Relaxed structures: P21/c Ag2SiS3(10-1) on I41/amd ZrSiO4(100)

1 cell of Ag2SiS3(10-1) on 2 of ZrSiO4(100), with [010] along [010]; the film is strained by +3.8% and −0.1% in the plane and −1.8% along its normal. The learned potential PET-MAD placed the film on the substrate, for up to three pairs of terminations. DFT then relaxed up to 6 Å on each side of the interface, with the rest of the substrate held and the rest of the film rigid, and the same atoms of each slab alone.

The interface (24 Ag, 96 O, 36 S, 36 Si and 24 Zr atoms), relaxed in r2SCAN+rVV10:
216
Lattice="0 6.6055 0 -11.9793 0 0 0 0 56" pbc="T T F"
O -7.23 3.301 7.617
O -1.24 3.301 7.617
O -6.248 6.604 7.615
O -0.259 6.604 7.615
O -8.592 1.187 8.661
O -2.603 1.187 8.661
O -10.872 2.111 8.659
O -4.883 2.111 8.659
Si -6.021 3.301 8.674
Si -0.032 3.301 8.674
O -10.873 4.492 8.658
O -4.884 4.492 8.658
O -8.594 5.413 8.658
O -2.605 5.413 8.658
Si -7.455 6.603 8.675
Si -1.465 6.603 8.675
Zr -8.914 3.301 8.836
Zr -2.924 3.301 8.836
Zr -10.554 6.603 8.835
Zr -4.564 6.603 8.835
O -6.999 3.302 10.023
O -1.009 3.302 10.023
O -6.476 6.604 10.022
O -0.487 6.604 10.022
O -9.387 3.302 10.873
O -3.398 3.302 10.873
O -10.081 6.604 10.873
O -4.091 6.604 10.873
Zr -6.009 0 12.086
Zr -0.019 0 12.086
O -7.924 1.22 12.093
O -1.935 1.22 12.093
O -11.543 2.082 12.093
O -5.554 2.082 12.093
Si -10.474 3.302 12.089
Zr -7.467 3.303 12.086
Si -4.484 3.302 12.089
Zr -1.478 3.303 12.086
O -11.543 4.522 12.094
O -5.553 4.522 12.094
O -7.923 5.385 12.094
O -1.933 5.385 12.094
Si -8.993 6.604 12.089
Si -3.003 6.604 12.089
O -10.058 0 13.308
O -4.068 0 13.308
O -9.409 3.303 13.308
O -3.419 3.303 13.308
O -6.414 0 14.174
O -0.424 0 14.174
O -7.063 3.303 14.174
O -1.073 3.303 14.174
Zr -10.482 0 15.392
Si -7.487 0 15.392
Zr -4.492 0 15.392
Si -1.497 0 15.392
O -8.56 1.218 15.392
O -2.571 1.218 15.392
O -10.906 2.085 15.392
O -4.917 2.085 15.392
Zr -8.985 3.303 15.392
Si -5.99 3.303 15.392
Zr -2.995 3.303 15.392
Si 0 3.303 15.392
O -10.906 4.521 15.392
O -4.917 4.521 15.392
O -8.56 5.387 15.392
O -2.571 5.387 15.392
O -6.414 0 16.611
O -0.424 0 16.611
O -7.063 3.303 16.611
O -1.073 3.303 16.611
O -10.058 0 17.477
O -4.068 0 17.477
O -9.409 3.303 17.477
O -3.419 3.303 17.477
Si -8.985 0 18.695
Zr -5.99 0 18.695
Si -2.995 0 18.695
Zr 0 0 18.695
O -7.911 1.218 18.695
O -1.922 1.218 18.695
O -11.555 2.085 18.695
O -5.565 2.085 18.695
Si -10.482 3.303 18.695
Zr -7.487 3.303 18.695
Si -4.492 3.303 18.695
Zr -1.497 3.303 18.695
O -11.555 4.521 18.695
O -5.565 4.521 18.695
O -7.911 5.387 18.695
O -1.922 5.387 18.695
O -10.058 0 19.913
O -4.068 0 19.913
O -9.409 3.303 19.913
O -3.419 3.303 19.913
O -6.414 0 20.78
O -0.424 0 20.78
O -7.063 3.303 20.78
O -1.073 3.303 20.78
Zr -10.473 0 22.011
Zr -4.471 0.001 21.989
O -8.547 1.216 22.007
O -2.562 1.216 21.988
O -10.914 2.08 21.986
O -4.922 2.083 21.984
Zr -8.996 3.299 21.988
Si -5.983 3.305 21.986
Zr -3.006 3.299 22.004
Si -0.007 3.298 22
O -10.917 4.521 22.004
O -4.92 4.526 21.989
O -8.55 5.386 22.021
O -2.556 5.383 22.003
Si -7.474 6.604 22.003
Si -1.488 6.604 22.005
O -6.38 0.004 23.213
O -0.406 0.011 23.225
O -7.06 3.308 23.209
O -1.097 3.274 23.214
O -9.432 3.242 24.038
O -10.016 0.034 24.116
O -4.021 0.031 24.057
O -3.474 3.292 24.071
Zr -7.5 3.325 25.23
O -11.517 4.516 25.24
Si -8.922 0.046 25.318
Zr -5.879 0.016 25.261
Zr -1.539 3.312 25.269
O -1.91 5.405 25.289
Zr -0.02 6.591 25.323
Si -3.022 0.002 25.379
O -7.811 1.222 25.364
O -1.89 1.19 25.391
Si -10.434 3.298 25.351
Si -4.43 3.318 25.424
O -5.577 4.504 25.422
O -7.858 5.43 25.354
O -11.578 2.115 25.454
O -5.57 2.133 25.458
O -9.223 3.33 26.425
O -10.05 0.17 26.508
O -3.214 3.329 26.476
O -4.205 6.598 26.462
S -0.25 5.739 27.947
Si -10.319 0.026 28.18
S -10.905 1.986 28.905
S -8.499 6.037 28.94
Ag -9.331 3.803 29.07
Ag -0.887 5.308 30.35
Si -11.134 1.814 31.11
S -1.009 2.887 31.225
Ag -3.257 1.868 31.649
Ag -9.014 5.338 31.601
S -3.246 5.96 31.631
S -6.691 6.389 31.845
S -9.422 2.798 31.942
S -11.288 6.514 31.895
S -5.289 3.137 32.398
Si -5.064 5.324 32.524
Ag -0.633 4.053 33.257
Ag -8.043 1.166 33.496
Ag -2.432 0.36 33.841
Ag -9.822 3.476 34.373
Si -5.111 3.158 34.59
S -4.811 5.311 34.722
S -9.318 5.871 34.911
S -0.895 5.493 35.127
S -3.359 2.204 35.243
S -6.917 2.546 35.469
S -11.405 2.01 35.658
Si -11.137 6.462 35.785
Ag -6.426 0.14 36.002
Ag -2.157 3.955 36.785
Ag -8.223 4.407 36.834
Ag -3.942 1.622 37.615
Si -11.225 1.896 37.822
S -10.952 6.349 37.951
S -3.468 5.816 38.137
S -7.022 6.158 38.367
S -9.486 2.862 38.482
S -1.064 2.485 38.701
S -5.568 3.049 38.886
Si -5.272 5.2 39.021
Ag -0.555 4.878 39.238
Ag -8.292 1.099 40.003
Ag -2.382 0.653 40.072
Ag -10.111 3.476 40.838
Si -5.4 3.158 41.055
S -5.1 5.311 41.187
S -9.607 5.871 41.376
S -1.185 5.493 41.592
S -3.648 2.204 41.708
S -7.207 2.546 41.934
S -11.694 2.01 42.123
Si -11.427 6.462 42.25
Ag -6.715 0.14 42.467
Ag -2.281 3.741 43.093
Ag -8.579 4.372 43.282
Ag -4.433 1.366 43.868
Si -11.433 1.99 44.31
S -11.223 6.418 44.447
S -3.669 5.717 44.621
S -7.152 5.987 44.85
S -9.792 3.005 45.027
S -1.237 2.635 45.242
Ag -1.244 5.193 45.255
S -5.729 2.893 45.351
Si -5.421 5.006 45.585
Ag -8.149 1.368 45.993
Ag -2.905 1.046 46.258
Si -5.65 2.818 47.576
S -5.162 4.96 47.726
Ag -6.625 0.189 48.236
S -4.093 1.698 48.317
S -7.569 2.405 48.324

The strained slab of P21/c Ag2SiS3(10-1) alone (24 Ag, 36 S and 12 Si atoms), relaxed in r2SCAN+rVV10:
72
Lattice="0 6.6055 0 -11.9793 0 0 0 0 33.6" pbc="T T F"
S -0.466 5.016 6.905
S -8.948 5.715 6.897
Ag -9.847 3.474 6.974
S -11.339 1.668 7.503
Si -10.872 6.113 7.64
Ag -1.608 4.275 8.958
Ag -8.331 4.673 9.215
Si -11.064 1.709 9.643
S -10.749 6.194 9.87
Ag -3.283 1.895 9.973
S -3.252 5.935 9.983
S -6.693 6.308 10.195
S -9.332 2.692 10.378
S -0.851 2.406 10.61
S -5.287 3.111 10.776
Si -5.045 5.295 10.91
Ag -0.111 4.698 11.316
Ag -7.935 1.072 11.924
Ag -2.24 0.428 12.134
Ag -9.791 3.466 12.755
Si -5.08 3.148 12.972
S -4.779 5.301 13.104
S -9.287 5.861 13.293
S -0.864 5.483 13.509
S -3.328 2.195 13.625
S -6.886 2.536 13.851
S -11.374 2 14.04
Si -11.106 6.452 14.167
Ag -6.395 0.13 14.384
Ag -2.126 3.945 15.166
Ag -8.192 4.397 15.216
Ag -3.91 1.612 15.997
Si -11.194 1.886 16.204
S -10.921 6.339 16.333
S -3.437 5.806 16.519
S -6.991 6.148 16.749
S -9.455 2.852 16.864
S -1.033 2.475 17.083
S -5.537 3.039 17.268
Si -5.24 5.19 17.403
Ag -0.524 4.869 17.62
Ag -8.261 1.09 18.385
Ag -2.351 0.643 18.454
Ag -10.08 3.466 19.22
Si -5.369 3.148 19.437
S -5.068 5.301 19.569
S -9.576 5.861 19.758
S -1.153 5.483 19.974
S -3.617 2.195 20.09
S -7.175 2.536 20.316
S -11.663 2 20.505
Si -11.395 6.452 20.632
Ag -6.684 0.13 20.849
Ag -2.25 3.732 21.475
Ag -8.548 4.362 21.664
Ag -4.402 1.356 22.25
Si -11.402 1.981 22.692
S -11.192 6.409 22.828
S -3.638 5.707 23.003
S -7.121 5.977 23.232
S -9.761 2.996 23.409
S -1.205 2.626 23.624
Ag -1.212 5.183 23.637
S -5.698 2.884 23.733
Si -5.39 4.996 23.967
Ag -8.117 1.358 24.375
Ag -2.873 1.036 24.64
Si -5.619 2.808 25.958
S -5.131 4.95 26.108
Ag -6.594 0.179 26.618
S -4.061 1.688 26.7
S -7.537 2.395 26.706
